Relaxed crystal structures

Li6PbSi (P4/mmm), relaxed in r2SCAN:
{"group": "P4/mmm", "cell": {"a": 4.463, "c": 6.61}, "sites": [["Si", "1a", 0, 0, 0], ["Pb", "1d", 0.5, 0.5, 0.5], ["Li", "1c", 0.5, 0.5, 0], ["Li", "1b", 0, 0, 0.5], ["Li", "4i", 0, 0.5, 0.2223]]}

Li6PbSi (R-3m), relaxed in r2SCAN:
{"group": "R-3m", "cell": {"a": 4.512, "c": 22.371}, "sites": [["Pb", "3a", 0, 0, 0], ["Si", "3b", 0, 0, 0.5], ["Li", "6c", 0, 0, 0.1294], ["Li", "6c", 0, 0, 0.2459], ["Li", "6c", 0, 0, 0.3818]]}

Li7PbSi2 (R3m), relaxed in r2SCAN:
{"group": "R3m", "cell": {"a": 4.431, "c": 30.723}, "sites": [["Pb", "3a", 0, 0, 0], ["Li", "3a", 0, 0, 0.0927], ["Li", "3a", 0, 0, 0.18], ["Li", "3a", 0, 0, 0.2722], ["Li", "3a", 0, 0, 0.3781], ["Si", "3a", 0, 0, 0.4676], ["Si", "3a", 0, 0, 0.5428], ["Li", "3a", 0, 0, 0.6294], ["Li", "3a", 0, 0, 0.8165], ["Li", "3a", 0, 0, 0.9075]]}

Li7RhPbSi (Amm2), relaxed in r2SCAN:
{"group": "Amm2", "cell": {"a": 4.472, "b": 4.258, "c": 16.863}, "sites": [["Pb", "2a", 0, 0, 0], ["Li", "2a", 0, 0, 0.2082], ["Li", "2a", 0, 0, 0.8024], ["Li", "2a", 0, 0, 0.3847], ["Li", "2a", 0, 0, 0.6121], ["Li", "2b", 0.5, 0, 0.116], ["Li", "2b", 0.5, 0, 0.8878], ["Li", "2b", 0.5, 0, 0.4965], ["Rh", "2b", 0.5, 0, 0.2779], ["Si", "2b", 0.5, 0, 0.7241]]}

Li6PbSi (P3m1), relaxed in PBEsol:
{"group": "P3m1", "cell": {"a": 4.354, "c": 8.199}, "sites": [["Si", "1b", "1/3", "2/3", 0], ["Pb", "1c", "2/3", "1/3", 0.4878], ["Li", "1a", 0, 0, -0.115], ["Li", "1a", 0, 0, 0.1976], ["Li", "1b", "1/3", "2/3", 0.3151], ["Li", "1b", "1/3", "2/3", 0.6763], ["Li", "1c", "2/3", "1/3", 0.1289], ["Li", "1c", "2/3", "1/3", 0.8368]]}

Li7PbSi2 (Cmmm), relaxed in PBEsol:
{"group": "Cmmm", "cell": {"a": 4.404, "b": 15.891, "c": 4.441}, "sites": [["Pb", "2a", 0, 0, 0], ["Si", "4j", 0, 0.2908, 0.5], ["Li", "4j", 0, 0.1117, 0.5], ["Li", "4i", 0, 0.2027, 0], ["Li", "4i", 0, 0.392, 0], ["Li", "2c", 0.5, 0, 0.5]]}

Li6PbSi2 (P-3m1), relaxed in PBEsol:
{"group": "P-3m1", "cell": {"a": 4.461, "c": 8.211}, "sites": [["Pb", "1a", 0, 0, 0], ["Li", "2d", "1/3", "2/3", 0.1283], ["Li", "2d", "1/3", "2/3", 0.7851], ["Li", "2c", 0, 0, 0.3417], ["Si", "2d", "1/3", "2/3", 0.4621]]}

Li7Ir2Pb (Cmmm), relaxed in r2SCAN:
{"group": "Cmmm", "cell": {"a": 4.512, "b": 15.634, "c": 4.53}, "sites": [["Pb", "2a", 0, 0, 0], ["Ir", "4j", 0, 0.2767, 0.5], ["Li", "4j", 0, 0.1119, 0.5], ["Li", "4i", 0, 0.203, 0], ["Li", "4i", 0, 0.3829, 0], ["Li", "2c", 0.5, 0, 0.5]]}

Li7PbSi2 (Cmmm), relaxed in r2SCAN:
{"group": "Cmmm", "cell": {"a": 4.252, "b": 16.71, "c": 4.448}, "sites": [["Pb", "2a", 0, 0, 0], ["Si", "4j", 0, 0.2923, 0.5], ["Li", "4j", 0, 0.1087, 0.5], ["Li", "4i", 0, 0.2047, 0], ["Li", "4i", 0, 0.392, 0], ["Li", "2c", 0.5, 0, 0.5]]}
